Relaxed structures from a DFT study of these cases:
- dichlorobis(cyclopentadienyl)hafnium adsorbed on amorphous TiO2 with 4.1 OH per nm²
- the reaction HfCp2Cl2 → Hf(C5H5)2Cl* + Cl* (HfCp2Cl2 = dichlorobis(cyclopentadienyl)hafnium) on amorphous TiO2 with 4.1 OH per nm²
- the reaction O-H* + HfCp2Cl2 → O-Hf(C5H5)2Cl* + HCl (HfCp2Cl2 = dichlorobis(cyclopentadienyl)hafnium) on amorphous TiO2 with 4.1 OH per nm²
- the reaction O-H* + HfCp2Cl2 → O-Hf(C5H5)Cl2* + CpH (with further changes of bonds; HfCp2Cl2 = dichlorobis(cyclopentadienyl)hafnium) on amorphous TiO2 with 4.1 OH per nm²

They can include metastable forms and reference structures, such as a clean host or a free molecule. Learned potentials proposed many of the starting structures, and made any amorphous part.

A slab (C10Cl2H16HfO75Ti36), relaxed in r2SCAN+rVV10 with the first 47 atoms held:
140
Lattice="13 0 0 -6.5 11.2583 0 0 0 32.5" pbc="T T F"
O 7.145 3.862 6
O -3.152 5.491 6.403
O 4.19 3.112 6.476
O 3.922 0.177 6.751
Ti 8.773 4.061 6.781
O -2.293 8.465 6.923
O 9.6 2.466 7.042
Ti 5.65 3.967 7.07
Ti -2.344 6.75 7.476
Ti 3.905 1.723 7.724
O 5.365 5.664 7.66
Ti -2.189 10.043 7.885
O -0.652 6.258 7.987
Ti 9.406 1.253 8.396
O 8.118 4.448 8.43
O 4.618 8.38 8.356
O 4.009 11.092 8.418
O 5.609 2.754 8.466
O 7.615 0.843 8.588
O 2.293 1.978 8.579
O -0.467 9.516 8.633
O -3.709 9.711 8.83
Ti 5.281 6.845 9.042
O 4.681 0.531 9.054
O -3.212 6.684 9.059
O 7.301 7.459 9.077
O 1.489 4.777 9.332
O 6.505 10.214 9.358
Ti 4.756 9.804 9.48
Ti 6.247 1.338 9.596
Ti 8.244 5.801 9.605
Ti 0.102 5.889 9.558
Ti -5.104 9.102 9.731
O 9.808 2.031 9.946
O 3.756 6.204 9.909
Ti 1.299 1.832 10.098
Ti 0.307 9.35 10.187
O 2.165 9.78 10.227
O -0.526 1.768 10.281
O 6.402 5.481 10.282
O 0.693 7.411 10.531
Ti 2.87 4.807 10.566
O -1.097 5.112 10.661
O 4.293 3.589 10.766
O 5.373 8.192 10.752
O -0.17 11.157 10.923
O 1.778 0.325 10.963
O 6.769 2.565 11.085
Ti 10.989 1.435 11.203
O 8.898 5.034 11.152
O 1.809 3.083 11.338
O -1.388 8.983 11.257
O 4.398 10.723 11.29
Ti 5.805 4.26 11.446
O -4.388 8.781 11.42
Ti -2.457 4.959 11.836
Ti 2.665 10.127 11.943
O 8.771 0.72 12.143
O 1.961 5.52 12.104
O 10.692 3.07 12.151
Ti 1.503 7.294 12.28
O 3.117 8.126 12.349
Ti -2.833 8.577 12.325
O 4.674 5.575 12.374
Ti 5.057 7.494 12.355
O 0.941 9.329 12.408
O -2.47 6.765 12.515
Ti 2.143 0.05 12.723
Ti 7.438 1.805 12.675
Ti -0.741 10.345 12.669
O -2.695 10.592 12.762
O 6.778 6.989 12.979
O 11.898 1.214 13.082
Ti 1.857 3.367 13.208
O 6.328 3.89 13.323
O 6.29 0.682 13.508
O 5.386 8.944 13.507
O -5.672 10.327 13.537
O 2.106 1.615 13.571
O -2.244 4.766 13.806
O 0.435 6.869 13.818
Ti -1.464 3.03 13.886
O 0.255 3.695 13.945
O -1.144 9.023 13.912
Ti 5.405 10.812 13.878
O -3.848 8.183 14.016
Ti 7.26 8.357 14.023
O 3.471 10.552 14.023
O 8.35 2.563 14.146
H 0.426 5.932 14.08
O 3.248 3.973 14.214
Ti 4.757 4.923 14.2
Ti -3.018 6.453 14.403
O 4.341 6.642 14.692
H 7.13 0.399 14.984
O 8.439 5.626 14.994
Ti 7.457 4.139 15.051
O 1.286 9.078 15.24
Ti -0.295 8.092 15.332
O 10.781 2.447 15.393
O -1.866 7.018 15.586
Ti 2.695 10.094 15.619
O 5.782 11.135 15.62
O 7.792 0.38 15.709
O 5.835 4.578 15.701
O 6.689 8.051 15.706
Ti 9.067 1.9 15.811
H 6.667 10.933 15.971
Ti 4.961 7.562 16.146
Cl -4.05 10.722 16.165
O 3.866 8.965 16.431
H 5.505 1.488 16.465
H -0.234 10.229 16.522
O 8.185 3.227 16.554
O -0.9 9.545 16.693
H 10.812 0.333 16.836
O 9.839 0.366 16.824
Cl 0.748 6.646 16.853
H -4.151 7.72 17.138
H 3.076 2.003 17.434
C 5.161 1.247 17.46
H 5.358 5.643 17.492
O 5.004 6.535 17.623
Hf -2.426 10.262 17.896
C 3.879 1.528 17.975
H -1.661 7.201 18.027
C -3.692 8.105 18.036
H 6.938 0.278 18.398
C 5.912 0.607 18.478
C -2.394 7.833 18.507
H -5.307 9.411 18.845
C -4.308 9.01 18.941
C 3.816 1.031 19.294
C 5.084 0.468 19.611
C -2.186 8.591 19.686
H 2.965 1.097 19.955
C -3.385 9.298 19.967
H -1.285 8.598 20.281
H 5.367 0.027 20.554
H -3.555 9.949 20.811

A slab (C5Cl2H10HfO75Ti36), relaxed in r2SCAN+rVV10 with the first 47 atoms held:
129
Lattice="13 0 0 -6.5 11.2583 0 0 0 32.5" pbc="T T F"
O 7.145 3.862 6
O -3.152 5.491 6.403
O 4.19 3.112 6.476
O 3.922 0.177 6.751
Ti 8.773 4.061 6.781
O -2.293 8.465 6.923
O 9.6 2.466 7.042
Ti 5.65 3.967 7.07
Ti -2.344 6.75 7.476
Ti 3.905 1.723 7.724
O 5.365 5.664 7.66
Ti -2.189 10.043 7.885
O -0.652 6.258 7.987
Ti 9.406 1.253 8.396
O 8.118 4.448 8.43
O 4.618 8.38 8.356
O 4.009 11.092 8.418
O 5.609 2.754 8.466
O 7.615 0.843 8.588
O 2.293 1.978 8.579
O -0.467 9.516 8.633
O -3.709 9.711 8.83
Ti 5.281 6.845 9.042
O 4.681 0.531 9.054
O -3.212 6.684 9.059
O 7.301 7.459 9.077
O 1.489 4.777 9.332
O 6.505 10.214 9.358
Ti 4.756 9.804 9.48
Ti 6.247 1.338 9.596
Ti 8.244 5.801 9.605
Ti 0.102 5.889 9.558
Ti -5.104 9.102 9.731
O 9.808 2.031 9.946
O 3.756 6.204 9.909
Ti 1.299 1.832 10.098
Ti 0.307 9.35 10.187
O 2.165 9.78 10.227
O -0.526 1.768 10.281
O 6.402 5.481 10.282
O 0.693 7.411 10.531
Ti 2.87 4.807 10.566
O -1.097 5.112 10.661
O 4.293 3.589 10.766
O 5.373 8.192 10.752
O -0.17 11.157 10.923
O 1.778 0.325 10.963
O 6.77 2.555 11.093
O 8.89 4.972 11.122
Ti 10.989 1.432 11.197
O -1.415 8.932 11.201
O 1.807 3.102 11.31
O 4.397 10.722 11.294
Ti 5.81 4.248 11.442
O -4.376 8.823 11.451
Ti -2.472 4.945 11.811
Ti 2.661 10.115 11.941
O 8.764 0.708 12.148
O 10.671 3.069 12.15
O 1.969 5.514 12.107
Ti 1.484 7.29 12.28
Ti 5.036 7.49 12.345
O 3.108 8.135 12.348
Ti -2.766 8.621 12.318
O 4.689 5.574 12.375
O 0.918 9.319 12.38
O -2.678 6.767 12.5
Ti 2.151 0.052 12.72
Ti 7.44 1.795 12.695
Ti -0.727 10.377 12.694
O -2.662 10.652 12.663
O 6.801 7.013 12.932
O 11.916 1.23 13.064
Ti 1.84 3.409 13.181
O 6.31 3.862 13.328
O 6.302 0.675 13.543
O 2.027 1.648 13.495
O 5.352 8.928 13.514
O -5.705 10.309 13.454
O 0.347 6.854 13.736
O -2.212 4.783 13.779
O -1.244 9.013 13.829
Ti -1.439 3.009 13.866
O 0.243 3.74 13.93
Ti 5.417 10.816 13.852
H 0.331 5.918 14.002
Ti 7.223 8.369 13.988
O 3.504 10.594 14.037
O 8.354 2.557 14.157
O 3.24 3.956 14.2
Ti 4.738 4.909 14.2
Ti -3.07 6.362 14.348
O -3.849 8.263 14.297
O 4.301 6.628 14.682
O 8.382 5.599 14.923
Ti 7.414 4.099 15.055
O 1.365 9.097 15.099
H 7.07 0.376 15.213
O 10.802 2.496 15.382
Ti -0.161 8.167 15.369
O -2.004 7.043 15.585
Ti 2.724 10.145 15.63
O 5.873 11.148 15.575
O 5.806 4.573 15.703
O 6.646 8.034 15.657
O 7.866 0.401 15.771
Ti 9.093 1.924 15.832
Cl -3.765 11.053 15.763
H -6.183 11.17 15.815
Ti 4.922 7.561 16.125
Hf -2.938 8.813 16.307
O 3.861 8.987 16.434
O -1.046 9.276 16.469
O 8.198 3.26 16.556
O 9.947 0.413 16.791
H 10.92 0.39 16.783
Cl 0.748 6.594 16.757
H 8.001 6.712 17.384
H 5.268 5.629 17.508
O 4.992 6.551 17.605
C 8.644 7.458 17.824
H 7.359 9.275 17.822
C -4.697 8.809 18.061
H -2.45 6.353 18.181
C -3.021 7.264 18.263
C -3.57 9.452 18.629
C -2.541 8.492 18.764
H -3.503 10.497 18.89
H -1.539 8.679 19.117

A slab (C10ClH15HfO75Ti36), relaxed in r2SCAN+rVV10 with the first 47 atoms held:
138
Lattice="13 0 0 -6.5 11.2583 0 0 0 32.5" pbc="T T F"
O 7.145 3.862 6
O -3.152 5.491 6.403
O 4.19 3.112 6.476
O 3.922 0.177 6.751
Ti 8.773 4.061 6.781
O -2.293 8.465 6.923
O 9.6 2.466 7.042
Ti 5.65 3.967 7.07
Ti -2.344 6.75 7.476
Ti 3.905 1.723 7.724
O 5.365 5.664 7.66
Ti -2.189 10.043 7.885
O -0.652 6.258 7.987
Ti 9.406 1.253 8.396
O 8.118 4.448 8.43
O 4.618 8.38 8.356
O 4.009 11.092 8.418
O 5.609 2.754 8.466
O 7.615 0.843 8.588
O 2.293 1.978 8.579
O -0.467 9.516 8.633
O -3.709 9.711 8.83
Ti 5.281 6.845 9.042
O 4.681 0.531 9.054
O -3.212 6.684 9.059
O 7.301 7.459 9.077
O 1.489 4.777 9.332
O 6.505 10.214 9.358
Ti 4.756 9.804 9.48
Ti 6.247 1.338 9.596
Ti 8.244 5.801 9.605
Ti 0.101 5.889 9.558
Ti -5.105 9.102 9.731
O 9.809 2.031 9.945
O 3.756 6.204 9.909
Ti 1.299 1.832 10.098
Ti 0.307 9.35 10.187
O 2.165 9.78 10.227
O -0.526 1.768 10.281
O 6.402 5.481 10.282
O 0.693 7.411 10.531
Ti 2.87 4.807 10.566
O -1.097 5.112 10.661
O 4.293 3.589 10.766
O 5.373 8.192 10.752
O -0.17 11.157 10.923
O 1.778 0.325 10.963
O 6.778 2.573 11.078
Ti 10.988 1.422 11.194
O 8.894 5.03 11.152
O 1.808 3.08 11.343
O -1.38 8.983 11.285
O 4.392 10.724 11.273
Ti 5.806 4.26 11.446
O -4.399 8.753 11.428
Ti -2.459 4.946 11.827
Ti 2.665 10.127 11.954
O 10.701 3.052 12.14
O 1.959 5.518 12.1
O 8.773 0.722 12.153
Ti 1.503 7.296 12.309
Ti -2.844 8.58 12.32
O 4.682 5.59 12.366
Ti 5.065 7.504 12.359
O 3.124 8.129 12.361
O 0.938 9.348 12.423
O -2.456 6.765 12.506
Ti 2.156 0.093 12.731
Ti 7.456 1.836 12.677
Ti -0.742 10.399 12.651
O -2.7 10.597 12.742
O 6.793 6.99 12.996
O 11.923 1.194 13.084
Ti 1.87 3.4 13.211
O 6.33 3.904 13.324
O 5.455 8.993 13.45
O 6.265 0.738 13.473
O 2.161 1.652 13.591
O -5.586 10.35 13.612
O -2.247 4.74 13.779
Ti -1.457 3.01 13.874
O 0.255 3.688 13.937
O 0.509 6.895 13.877
Ti 5.421 10.813 13.904
H 0.293 5.958 14.018
O -3.789 8.196 14.046
Ti 7.314 8.372 14.001
O -1.124 9.162 14.002
O 3.488 10.516 13.999
O 8.374 2.603 14.132
O 3.248 4.038 14.22
Ti 4.776 4.957 14.196
Ti -2.961 6.434 14.394
O 4.385 6.701 14.663
H 7.086 0.369 15.02
O 8.492 5.624 15.02
Ti 7.478 4.16 15.06
O 1.412 8.926 15.322
O 10.793 2.422 15.381
Ti -0.361 8.259 15.379
O -1.702 6.866 15.506
O 7.854 0.357 15.622
Ti 2.709 10.071 15.61
O 5.862 4.655 15.695
O 6.724 8.161 15.698
O 5.78 11.109 15.658
Ti 9.067 1.887 15.797
Ti 5.014 7.579 16.142
H 6.242 10.387 16.112
O 3.971 9 16.444
O 8.181 3.215 16.547
O 9.83 0.37 16.83
H 10.802 0.355 16.851
O -0.881 9.138 16.853
H -3.428 8.034 17.191
H 5.364 5.667 17.502
Cl 0.669 6.59 17.509
O 5.015 6.562 17.63
H -2.241 5.734 17.855
C -3.052 7.773 18.168
H 2.418 9.141 18.213
H 0.635 11.168 18.165
C -2.423 6.565 18.517
Hf -0.642 8.335 18.631
C 1.651 9.355 18.943
C 0.729 10.417 18.935
C -3.027 8.625 19.299
H -3.425 9.628 19.348
C -2.022 6.654 19.878
C 1.407 8.564 20.096
C -0.112 10.275 20.068
H -0.918 10.937 20.348
H -1.511 5.886 20.44
H 1.949 7.671 20.368
C -2.421 7.916 20.365
C 0.338 9.144 20.803
H -2.283 8.287 21.367
H -0.07 8.786 21.734

A slab (C10ClH15HfO75Ti36), relaxed in r2SCAN+rVV10 with the first 47 atoms held:
138
Lattice="13 0 0 -6.5 11.2583 0 0 0 32.5" pbc="T T F"
O 7.145 3.862 6
O -3.152 5.491 6.403
O 4.19 3.112 6.476
O 3.922 0.177 6.751
Ti 8.773 4.061 6.781
O -2.293 8.465 6.923
O 9.6 2.466 7.042
Ti 5.65 3.967 7.069
Ti -2.344 6.75 7.476
Ti 3.905 1.723 7.724
O 5.365 5.664 7.66
Ti -2.189 10.043 7.885
O -0.652 6.258 7.987
Ti 9.406 1.253 8.396
O 8.118 4.448 8.43
O 4.618 8.38 8.356
O 4.009 11.092 8.418
O 5.609 2.754 8.466
O 7.615 0.843 8.588
O 2.293 1.978 8.579
O -0.467 9.516 8.633
O -3.709 9.711 8.83
Ti 5.281 6.845 9.042
O 4.681 0.531 9.054
O -3.212 6.684 9.059
O 7.301 7.459 9.077
O 1.489 4.777 9.332
O 6.505 10.214 9.358
Ti 4.756 9.804 9.48
Ti 6.247 1.338 9.596
Ti 8.244 5.801 9.605
Ti 0.102 5.889 9.558
Ti -5.104 9.102 9.731
O 9.808 2.031 9.945
O 3.756 6.204 9.909
Ti 1.299 1.832 10.098
Ti 0.307 9.35 10.187
O 2.165 9.78 10.227
O -0.526 1.768 10.281
O 6.402 5.481 10.282
O 0.693 7.411 10.531
Ti 2.87 4.807 10.566
O -1.097 5.112 10.661
O 4.293 3.589 10.766
O 5.373 8.192 10.752
O -0.17 11.157 10.923
O 1.778 0.325 10.963
O 6.782 2.568 11.071
Ti 10.99 1.425 11.199
O 8.907 5.045 11.156
O 1.808 3.082 11.339
O -1.379 8.978 11.272
O 4.389 10.723 11.275
Ti 5.809 4.258 11.444
O -4.388 8.75 11.431
Ti -2.449 4.955 11.842
Ti 2.667 10.121 11.958
O 10.706 3.059 12.148
O 1.959 5.513 12.107
O 8.766 0.716 12.165
Ti 1.499 7.292 12.307
Ti -2.83 8.576 12.329
O 4.682 5.577 12.371
Ti 5.064 7.495 12.357
O 3.12 8.13 12.366
O 0.933 9.364 12.436
O -2.434 6.766 12.539
Ti -0.747 10.425 12.617
Ti 2.139 0.082 12.727
Ti 7.455 1.843 12.679
O -2.703 10.619 12.699
O 6.799 6.97 12.963
O 11.906 1.182 13.084
Ti 1.875 3.398 13.211
O 6.35 3.889 13.313
O 6.249 0.75 13.473
O 5.451 8.955 13.474
O 2.147 1.645 13.576
O -5.608 10.334 13.605
O -2.205 4.752 13.798
Ti -1.448 2.999 13.881
O 0.489 6.94 13.855
Ti 5.414 10.796 13.919
O 0.267 3.669 13.955
H 0.25 6.01 14.001
Ti 7.313 8.338 13.988
O -1.185 9.177 13.954
O 3.489 10.48 14.029
O 8.394 2.595 14.125
O -3.778 8.181 14.061
O 3.264 4.006 14.227
Ti 4.786 4.94 14.198
Ti -2.916 6.437 14.443
O 4.379 6.668 14.679
H 7.099 0.363 14.978
O 8.533 5.601 15.007
Ti 7.504 4.143 15.05
H -2.717 10.696 15.093
O 10.792 2.418 15.386
Ti -0.457 8.361 15.391
O 1.357 8.866 15.49
O 7.86 0.337 15.588
O -1.639 6.874 15.572
Ti 2.694 10.022 15.644
O 5.821 11.152 15.644
O 5.878 4.61 15.688
O 6.752 8.029 15.669
Ti 9.079 1.857 15.79
H -6.313 10.944 16.031
C -3.213 11.029 15.991
Ti 5.029 7.563 16.144
H 4.176 1.783 16.34
O 3.974 8.985 16.439
O 8.173 3.175 16.537
H -4.446 9.255 16.553
C 3.532 0.982 16.674
O -1.049 9.339 16.74
O 9.831 0.324 16.816
C -4.126 10.266 16.753
H 10.802 0.286 16.868
H 5.416 5.649 17.492
O 5.002 6.517 17.607
H 6.592 1.464 17.728
C 2.736 0.984 17.851
C -4.473 11.027 17.902
Hf -2.024 10.404 18.103
H 1.127 10.282 18.185
C 6.306 0.785 18.517
H 2.671 1.783 18.572
H -5.128 10.704 18.697
C 0.371 10.772 18.777
Cl -2.978 8.572 19.32
C 5.337 1.036 19.522
H 4.758 1.94 19.622
C -0.275 10.22 19.898
H -0.107 9.24 20.314
C -1.229 11.165 20.361
H -1.895 11.028 21.199

A slab (C10Cl2H16HfO75Ti36), relaxed in r2SCAN+rVV10 with the first 47 atoms held:
140
Lattice="13 0 0 -6.5 11.2583 0 0 0 32.5" pbc="T T F"
O 7.145 3.862 6
O -3.152 5.491 6.403
O 4.19 3.112 6.476
O 3.922 0.177 6.751
Ti 8.773 4.061 6.781
O -2.293 8.465 6.923
O 9.6 2.466 7.042
Ti 5.65 3.967 7.07
Ti -2.344 6.75 7.476
Ti 3.905 1.723 7.724
O 5.365 5.664 7.66
Ti -2.189 10.043 7.885
O -0.652 6.258 7.987
Ti 9.406 1.253 8.396
O 8.118 4.448 8.43
O 4.618 8.38 8.356
O 4.009 11.092 8.418
O 5.609 2.754 8.466
O 7.615 0.843 8.588
O 2.293 1.978 8.579
O -0.467 9.516 8.633
O -3.709 9.711 8.83
Ti 5.281 6.845 9.042
O 4.681 0.531 9.054
O -3.212 6.684 9.059
O 7.301 7.459 9.077
O 1.489 4.777 9.332
O 6.505 10.214 9.358
Ti 4.756 9.804 9.48
Ti 6.247 1.338 9.596
Ti 8.244 5.801 9.605
Ti 0.102 5.889 9.558
Ti -5.104 9.102 9.731
O 9.808 2.031 9.946
O 3.756 6.204 9.909
Ti 1.299 1.832 10.098
Ti 0.307 9.35 10.187
O 2.165 9.78 10.227
O -0.526 1.768 10.281
O 6.402 5.481 10.282
O 0.693 7.411 10.531
Ti 2.87 4.807 10.566
O -1.097 5.112 10.661
O 4.293 3.589 10.766
O 5.373 8.192 10.752
O -0.17 11.157 10.923
O 1.778 0.325 10.963
O 6.774 2.566 11.085
Ti 10.989 1.44 11.205
O 8.91 5.045 11.156
O -1.395 8.983 11.244
O 1.808 3.081 11.342
O 4.386 10.737 11.27
Ti 5.803 4.26 11.446
O -4.392 8.789 11.431
Ti -2.449 4.973 11.851
Ti 2.674 10.126 11.943
O 1.972 5.524 12.095
O 8.775 0.717 12.159
O 10.701 3.077 12.16
Ti 1.514 7.293 12.263
Ti -2.826 8.582 12.327
O 4.676 5.595 12.358
Ti 5.065 7.516 12.363
O 3.125 8.146 12.353
O 0.933 9.334 12.404
O -2.469 6.772 12.541
Ti -0.739 10.373 12.647
Ti 2.153 0.057 12.728
Ti 7.445 1.812 12.68
O -2.686 10.601 12.755
O 6.771 6.993 13.007
O 11.915 1.205 13.1
Ti 1.871 3.362 13.215
O 6.307 3.898 13.323
O 5.44 9.012 13.446
O 6.278 0.695 13.491
O 2.154 1.618 13.585
O -5.594 10.348 13.645
O -2.216 4.786 13.827
O 0.416 6.835 13.761
Ti -1.458 3.04 13.89
O 0.266 3.687 13.947
O -1.17 9.017 13.889
Ti 5.44 10.832 13.936
H 0.419 5.902 14.037
O -3.83 8.192 14.04
Ti 7.279 8.366 14.04
O 8.356 2.6 14.127
O 3.502 10.554 14.052
O 3.241 4.018 14.21
Ti 4.745 4.973 14.185
Ti -3.006 6.475 14.445
O 4.321 6.706 14.653
Ti 7.437 4.165 15.024
O 8.458 5.639 14.962
H 7.081 0.396 15.063
Ti -0.219 8.166 15.23
O 1.338 9.067 15.205
O 10.779 2.458 15.393
Ti 2.722 10.138 15.649
O 7.841 0.404 15.675
O 5.842 4.681 15.677
O -1.879 6.971 15.72
O 6.636 8.108 15.701
O 5.791 11.133 15.69
Ti 9.049 1.928 15.809
Ti 4.933 7.559 16.159
H 6.38 10.529 16.167
O 8.147 3.263 16.524
O 3.87 8.985 16.46
Cl 0.7 6.437 16.739
O 9.844 0.414 16.835
O -0.844 8.985 16.806
H 10.816 0.406 16.869
H -1.917 4.367 16.964
H -0.32 9.603 17.382
H 5.268 5.627 17.542
H 8.765 5.57 17.621
O 4.908 6.521 17.622
Cl -3.713 8.631 17.685
C -2.13 4.89 17.885
Hf -1.67 7.341 17.899
C 9.651 5.516 18.231
H 0.897 11.236 18.576
H 2.098 8.833 18.721
C -1.214 5.104 18.94
C 0.451 10.321 18.942
H -0.188 4.772 18.963
C 1.088 9.066 19.032
C -0.863 10.181 19.432
C -3.188 6.112 19.5
H -1.621 10.95 19.453
C 0.178 8.142 19.578
C -1.049 8.844 19.835
C -1.873 5.854 19.939
H 0.455 7.161 19.936
H 9.068 6.698 20.016
H -1.872 8.505 20.45
H -1.441 6.184 20.871
